Relaxed structures from a DFT study of these cases:
- the reaction RuO4 → RuO3* + O* on bare W(110)
- RuO4 adsorbed on bare W(110)

They can include metastable forms and reference structures, such as a clean host or a free molecule. Learned potentials proposed many of the starting structures, and made any amorphous part.

A slab (O4RuW64), relaxed in r2SCAN+rVV10 with the first 32 atoms held:
69
Lattice="10.9511 0 0 -3.6504 10.3248 0 0 0 25" pbc="T T F"
W 0.913 1.291 6
W 3.65 1.291 6
W 6.388 1.291 6
W 9.126 1.291 6
W 0 3.872 6
W 2.738 3.872 6
W 5.476 3.872 6
W 8.213 3.872 6
W -0.913 6.453 6
W 1.825 6.453 6
W 4.563 6.453 6
W 7.301 6.453 6
W -1.825 9.034 6
W 0.913 9.034 6
W 3.65 9.034 6
W 6.388 9.034 6
W 0 0 8.235
W 2.738 0 8.235
W 5.476 0 8.235
W 8.213 0 8.235
W -0.913 2.581 8.235
W 1.825 2.581 8.235
W 4.563 2.581 8.235
W 7.301 2.581 8.235
W -1.825 5.162 8.235
W 0.913 5.162 8.235
W 3.65 5.162 8.235
W 6.388 5.162 8.235
W -2.738 7.744 8.235
W 0 7.744 8.235
W 2.738 7.744 8.235
W 5.476 7.744 8.235
W 0.901 1.275 10.461
W 3.633 1.299 10.491
W 6.387 1.284 10.471
W 9.124 1.29 10.476
W 0.013 3.858 10.49
W 2.729 3.859 10.505
W 5.487 3.862 10.484
W 8.213 3.876 10.477
W -0.918 6.45 10.471
W 7.307 6.448 10.477
W 1.813 6.461 10.483
W 4.571 6.464 10.472
W -1.825 9.032 10.476
W 0.917 9.035 10.477
W 3.643 9.038 10.478
W 6.385 9.03 10.483
W 0.01 0.015 12.627
W 2.736 0.012 12.628
W 7.345 2.546 12.626
W -0.899 2.584 12.629
W 3.686 5.214 12.553
W 9.112 5.155 12.637
W 8.206 7.735 12.645
W -0.048 7.773 12.626
W 5.493 7.769 12.616
W 1.823 10.31 12.637
W 4.558 10.315 12.645
W 4.642 2.549 12.664
W 0.856 5.223 12.662
W 6.385 5.152 12.703
W 2.729 7.737 12.702
W 1.827 2.583 12.883
O 4.801 4.218 14.005
O 2.369 5.926 14.006
O 2.289 3.218 14.555
Ru 3.307 4.681 15.391
O 3.489 4.962 16.998

A slab (O4RuW64), relaxed in r2SCAN+rVV10 with the first 32 atoms held:
69
Lattice="10.9511 0 0 -3.6504 10.3248 0 0 0 25" pbc="T T F"
W 0.913 1.291 6
W 3.65 1.291 6
W 6.388 1.291 6
W 9.126 1.291 6
W 0 3.872 6
W 2.738 3.872 6
W 5.476 3.872 6
W 8.213 3.872 6
W -0.913 6.453 6
W 1.825 6.453 6
W 4.563 6.453 6
W 7.301 6.453 6
W -1.825 9.034 6
W 0.913 9.034 6
W 3.65 9.034 6
W 6.388 9.034 6
W 0 0 8.235
W 2.738 0 8.235
W 5.476 0 8.235
W 8.213 0 8.235
W -0.913 2.581 8.235
W 1.825 2.581 8.235
W 4.563 2.581 8.235
W 7.301 2.581 8.235
W -1.825 5.162 8.235
W 0.913 5.162 8.235
W 3.65 5.162 8.235
W 6.388 5.162 8.235
W -2.738 7.744 8.235
W 0 7.744 8.235
W 2.738 7.744 8.235
W 5.476 7.744 8.235
W 6.36 1.248 10.458
W 0.912 1.303 10.469
W 3.65 1.27 10.483
W 9.147 1.275 10.456
W 0.007 3.881 10.487
W 2.751 3.87 10.492
W 5.465 3.879 10.498
W 8.244 3.913 10.458
W 1.835 6.446 10.477
W 4.569 6.441 10.492
W -0.889 6.452 10.48
W 7.32 6.46 10.482
W -1.822 9.032 10.484
W 0.922 9.013 10.48
W 3.644 9.025 10.487
W 6.376 9.03 10.469
W 7.38 2.525 12.443
W 1.803 2.546 12.623
W 0.926 5.139 12.642
W 0.033 7.721 12.626
W 2.764 7.739 12.642
W -2.72 7.763 12.615
W 5.501 7.777 12.623
W -3.609 10.296 12.625
W -0.926 10.302 12.615
W -0.897 2.544 12.698
W 3.634 5.174 12.694
W 4.603 10.323 12.698
W 5.461 0.011 12.765
W 4.502 2.526 12.75
W 6.42 5.238 12.75
W 9.11 5.173 12.765
O 8.529 1.713 13.94
O 4.879 4.297 14.055
O 5.28 1.398 14.257
O 7.744 4.881 14.257
Ru 6.538 3.12 14.49

A slab (O4RuW64), relaxed in r2SCAN+rVV10 with the first 32 atoms held:
69
Lattice="10.9511 0 0 -3.6504 10.3248 0 0 0 25" pbc="T T F"
W 0.913 1.291 6
W 3.65 1.291 6
W 6.388 1.291 6
W 9.126 1.291 6
W 0 3.872 6
W 2.738 3.872 6
W 5.476 3.872 6
W 8.213 3.872 6
W -0.913 6.453 6
W 1.825 6.453 6
W 4.563 6.453 6
W 7.301 6.453 6
W -1.825 9.034 6
W 0.913 9.034 6
W 3.65 9.034 6
W 6.388 9.034 6
W 0 0 8.235
W 2.738 0 8.235
W 5.476 0 8.235
W 8.213 0 8.235
W -0.913 2.581 8.235
W 1.825 2.581 8.235
W 4.563 2.581 8.235
W 7.301 2.581 8.235
W -1.825 5.162 8.235
W 0.913 5.162 8.235
W 3.65 5.162 8.235
W 6.388 5.162 8.235
W -2.738 7.744 8.235
W 0 7.744 8.235
W 2.738 7.744 8.235
W 5.476 7.744 8.235
W 2.726 3.855 10.443
W 0.909 1.285 10.479
W 3.652 1.282 10.469
W 6.387 1.293 10.461
W 9.121 1.293 10.482
W -0.008 3.87 10.469
W 5.456 3.885 10.486
W 8.205 3.874 10.462
W 1.844 6.439 10.486
W -0.91 6.452 10.46
W 4.563 6.453 10.545
W 7.29 6.459 10.499
W -1.821 9.03 10.481
W 0.917 9.027 10.462
W 3.659 9.026 10.499
W 6.394 9.043 10.469
W 0.007 0.011 12.623
W 2.748 0.006 12.638
W 5.485 0.01 12.616
W 8.222 0.069 12.626
W -0.91 2.593 12.638
W 1.814 2.566 12.603
W 4.564 2.562 12.614
W 7.287 2.605 12.632
W -1.819 5.175 12.616
W 0.894 5.157 12.614
W 0.027 7.739 12.632
W -2.676 7.774 12.626
W 6.461 5.154 12.703
W 2.706 7.81 12.703
W 5.539 7.832 12.742
W 3.559 5.033 12.853
O 6.11 6.454 14.208
O 4.048 7.915 14.207
O 3.678 5.203 14.688
Ru 4.656 6.587 15.589
O 4.781 6.765 17.212

A slab (O4RuW64), relaxed in r2SCAN+rVV10 with the first 32 atoms held:
69
Lattice="10.9511 0 0 -3.6504 10.3248 0 0 0 25" pbc="T T F"
W 0.913 1.291 6
W 3.65 1.291 6
W 6.388 1.291 6
W 9.126 1.291 6
W 0 3.872 6
W 2.738 3.872 6
W 5.476 3.872 6
W 8.213 3.872 6
W -0.913 6.453 6
W 1.825 6.453 6
W 4.563 6.453 6
W 7.301 6.453 6
W -1.825 9.034 6
W 0.913 9.034 6
W 3.65 9.034 6
W 6.388 9.034 6
W 0 0 8.235
W 2.738 0 8.235
W 5.476 0 8.235
W 8.213 0 8.235
W -0.913 2.581 8.235
W 1.825 2.581 8.235
W 4.563 2.581 8.235
W 7.301 2.581 8.235
W -1.825 5.162 8.235
W 0.913 5.162 8.235
W 3.65 5.162 8.235
W 6.388 5.162 8.235
W -2.738 7.744 8.235
W 0 7.744 8.235
W 2.738 7.744 8.235
W 5.476 7.744 8.235
W 0.924 1.285 10.473
W 3.656 1.291 10.485
W 6.402 1.294 10.507
W 9.115 1.328 10.458
W 0.008 3.873 10.477
W 2.749 3.869 10.482
W 5.497 3.863 10.484
W 8.211 3.89 10.463
W 1.825 6.432 10.463
W -0.923 6.455 10.481
W 4.55 6.459 10.489
W 7.286 6.46 10.471
W -1.84 9.038 10.45
W 0.899 9.008 10.464
W 3.632 9.02 10.486
W 6.374 9.044 10.474
W 0.062 0.012 12.613
W -0.908 2.601 12.6
W 1.767 2.629 12.638
W 0.924 5.165 12.624
W 3.647 5.151 12.64
W 6.375 5.176 12.634
W 9.102 5.171 12.613
W -0.056 7.723 12.582
W 5.503 7.727 12.636
W 8.199 7.769 12.633
W 1.789 10.287 12.638
W 2.734 0.001 12.693
W 8.33 0.026 12.742
W 4.531 2.598 12.682
W 2.709 7.729 12.746
W 7.316 2.631 12.965
O 4.105 0.994 13.904
O 2.365 8.969 14.204
O 4.814 10.125 14.611
Ru 6.715 0.6 14.67
O 7.399 2.457 14.81

A slab (O4RuW64), relaxed in r2SCAN+rVV10 with the first 32 atoms held:
69
Lattice="10.9511 0 0 -3.6504 10.3248 0 0 0 25" pbc="T T F"
W 0.913 1.291 6
W 3.65 1.291 6
W 6.388 1.291 6
W 9.126 1.291 6
W 0 3.872 6
W 2.738 3.872 6
W 5.476 3.872 6
W 8.213 3.872 6
W -0.913 6.453 6
W 1.825 6.453 6
W 4.563 6.453 6
W 7.301 6.453 6
W -1.825 9.034 6
W 0.913 9.034 6
W 3.65 9.034 6
W 6.388 9.034 6
W 0 0 8.235
W 2.738 0 8.235
W 5.476 0 8.235
W 8.213 0 8.235
W -0.913 2.581 8.235
W 1.825 2.581 8.235
W 4.563 2.581 8.235
W 7.301 2.581 8.235
W -1.825 5.162 8.235
W 0.913 5.162 8.235
W 3.65 5.162 8.235
W 6.388 5.162 8.235
W -2.738 7.744 8.235
W 0 7.744 8.235
W 2.738 7.744 8.235
W 5.476 7.744 8.235
W 0.904 1.259 10.466
W 3.611 1.307 10.5
W 6.364 1.308 10.492
W 9.117 1.287 10.467
W 0.011 3.847 10.474
W 2.726 3.88 10.477
W 5.447 3.903 10.5
W 8.202 3.88 10.477
W -0.906 6.448 10.461
W 1.853 6.451 10.474
W 4.591 6.471 10.466
W 7.308 6.461 10.467
W -1.83 9.025 10.467
W 0.902 9.042 10.477
W 3.651 9.044 10.467
W 6.389 9.034 10.483
W 8.195 0.013 12.628
W 7.329 2.548 12.647
W 9.989 2.571 12.615
W -1.819 5.171 12.606
W -2.731 7.74 12.629
W -0.006 7.735 12.606
W 2.732 7.794 12.615
W 5.501 7.752 12.61
W 1.865 10.309 12.647
W 7.302 10.299 12.61
W 4.492 2.631 12.718
W 0.899 5.172 12.692
W 6.396 5.162 12.701
W -0.909 10.318 12.701
W 1.712 2.511 12.838
W 3.678 5.293 12.837
O 4.201 0.897 13.857
O 6.029 3.484 13.857
Ru 2.173 4.272 14.601
O 1.546 2.453 14.727
O 3.68 5.469 14.727

A slab (O4RuW64), relaxed in r2SCAN+rVV10 with the first 32 atoms held:
69
Lattice="10.9511 0 0 -3.6504 10.3248 0 0 0 25" pbc="T T F"
W 0.913 1.291 6
W 3.65 1.291 6
W 6.388 1.291 6
W 9.126 1.291 6
W 0 3.872 6
W 2.738 3.872 6
W 5.476 3.872 6
W 8.213 3.872 6
W -0.913 6.453 6
W 1.825 6.453 6
W 4.563 6.453 6
W 7.301 6.453 6
W -1.825 9.034 6
W 0.913 9.034 6
W 3.65 9.034 6
W 6.388 9.034 6
W 0 0 8.235
W 2.738 0 8.235
W 5.476 0 8.235
W 8.213 0 8.235
W -0.913 2.581 8.235
W 1.825 2.581 8.235
W 4.563 2.581 8.235
W 7.301 2.581 8.235
W -1.825 5.162 8.235
W 0.913 5.162 8.235
W 3.65 5.162 8.235
W 6.388 5.162 8.235
W -2.738 7.744 8.235
W 0 7.744 8.235
W 2.738 7.744 8.235
W 5.476 7.744 8.235
W 2.716 3.842 10.44
W 6.409 9.064 10.44
W 0.913 1.291 10.473
W 3.659 1.269 10.471
W 6.388 1.291 10.464
W 9.117 1.312 10.471
W -0.023 3.873 10.471
W 5.441 3.879 10.479
W 8.179 3.896 10.482
W 1.844 6.423 10.479
W -0.912 6.453 10.464
W 4.563 6.453 10.524
W 7.282 6.483 10.478
W -1.802 9.033 10.471
W 0.947 9.01 10.482
W 3.685 9.027 10.479
W 0.022 0.031 12.581
W 8.212 0.044 12.607
W 4.564 2.537 12.607
W 1.804 2.551 12.581
W 7.293 2.595 12.624
W 10.021 2.594 12.629
W 0.871 5.149 12.607
W 9.111 5.165 12.624
W 0.015 7.741 12.624
W -2.696 7.757 12.607
W -0.895 10.312 12.629
W 1.832 10.311 12.624
W 3.541 5.008 12.811
W 5.585 7.898 12.812
W 6.388 5.162 12.932
W 2.738 7.744 12.932
O 3.418 4.838 14.66
O 6.199 5.296 14.745
Ru 4.562 6.453 14.661
O 2.926 7.61 14.745
O 5.701 8.071 14.661

A slab (O4RuW64, net moment 0.9 μB), relaxed in r2SCAN+rVV10 with the first 32 atoms held:
69
Lattice="10.9511 0 0 -3.6504 10.3248 0 0 0 25" pbc="T T F"
W 0.913 1.291 6
W 3.65 1.291 6
W 6.388 1.291 6
W 9.126 1.291 6
W 0 3.872 6
W 2.738 3.872 6
W 5.476 3.872 6
W 8.213 3.872 6
W -0.913 6.453 6
W 1.825 6.453 6
W 4.563 6.453 6
W 7.301 6.453 6
W -1.825 9.034 6
W 0.913 9.034 6
W 3.65 9.034 6
W 6.388 9.034 6
W 0 0 8.235
W 2.738 0 8.235
W 5.476 0 8.235
W 8.213 0 8.235
W -0.913 2.581 8.235
W 1.825 2.581 8.235
W 4.563 2.581 8.235
W 7.301 2.581 8.235
W -1.825 5.162 8.235
W 0.913 5.162 8.235
W 3.65 5.162 8.235
W 6.388 5.162 8.235
W -2.738 7.744 8.235
W 0 7.744 8.235
W 2.738 7.744 8.235
W 5.476 7.744 8.235
W 2.717 3.842 10.439
W 6.409 9.064 10.439
W 0.913 1.291 10.472
W 3.66 1.269 10.471
W 6.388 1.291 10.463
W 9.117 1.312 10.472
W -0.023 3.873 10.471
W 5.439 3.88 10.479
W 8.177 3.898 10.481
W 1.845 6.421 10.479
W -0.913 6.453 10.463
W 4.563 6.453 10.53
W 7.281 6.484 10.479
W -1.802 9.033 10.471
W 0.949 9.008 10.481
W 3.687 9.026 10.479
W 0.023 0.032 12.58
W 8.212 0.049 12.606
W 1.802 2.549 12.58
W 4.564 2.533 12.606
W 7.29 2.597 12.622
W 10.021 2.594 12.629
W 0.867 5.147 12.606
W 9.107 5.167 12.622
W 0.019 7.739 12.622
W -2.692 7.759 12.606
W -0.894 10.312 12.629
W 1.836 10.308 12.622
W 3.531 4.994 12.82
W 5.595 7.912 12.82
W 6.378 5.17 12.935
W 2.748 7.736 12.936
O 3.419 4.836 14.671
Ru 4.565 6.451 14.666
O 5.706 8.07 14.671
O 6.204 5.293 14.752
O 2.925 7.611 14.752

A slab (O4RuW64), relaxed in r2SCAN+rVV10 with the first 32 atoms held:
69
Lattice="10.9511 0 0 -3.6504 10.3248 0 0 0 25" pbc="T T F"
W 0.913 1.291 6
W 3.65 1.291 6
W 6.388 1.291 6
W 9.126 1.291 6
W 0 3.872 6
W 2.738 3.872 6
W 5.475 3.872 6
W 8.213 3.872 6
W -0.913 6.453 6
W 1.825 6.453 6
W 4.563 6.453 6
W 7.301 6.453 6
W -1.825 9.034 6
W 0.913 9.034 6
W 3.65 9.034 6
W 6.388 9.034 6
W 0 0 8.235
W 2.738 0 8.235
W 5.476 0 8.235
W 8.213 0 8.235
W -0.913 2.581 8.235
W 1.825 2.581 8.235
W 4.563 2.581 8.235
W 7.301 2.581 8.235
W -1.825 5.162 8.235
W 0.913 5.162 8.235
W 3.65 5.162 8.235
W 6.388 5.162 8.235
W -2.738 7.744 8.235
W 0 7.744 8.235
W 2.738 7.744 8.235
W 5.475 7.744 8.235
W 0.915 1.29 10.472
W 3.651 1.272 10.453
W 6.387 1.286 10.5
W 9.13 1.288 10.474
W -0.006 3.876 10.469
W 2.734 3.882 10.481
W 5.485 3.865 10.496
W 8.217 3.875 10.499
W -0.903 6.438 10.492
W 1.825 6.453 10.494
W 4.552 6.453 10.48
W 7.319 6.459 10.452
W -1.816 9.028 10.478
W 0.93 9.031 10.494
W 3.644 9.039 10.469
W 6.389 9.032 10.472
W 2.743 0.001 12.613
W -0.861 2.54 12.621
W 1.836 2.577 12.616
W 5.482 7.736 12.615
W 8.214 7.738 12.612
W -0.068 7.788 12.638
W -3.634 10.313 12.644
W 4.617 10.291 12.622
W 5.526 0.015 12.708
W 7.415 2.501 12.729
W 4.487 2.596 12.657
W 3.683 5.139 12.698
W 9.124 5.108 12.711
W 0.893 5.161 12.702
W 6.349 5.233 12.654
W 2.732 7.762 12.703
O 2.29 6.124 13.862
O 5.876 1.882 14.009
O 7.507 4.17 13.999
Ru 5.403 3.932 14.633
O 4.398 4.635 15.788
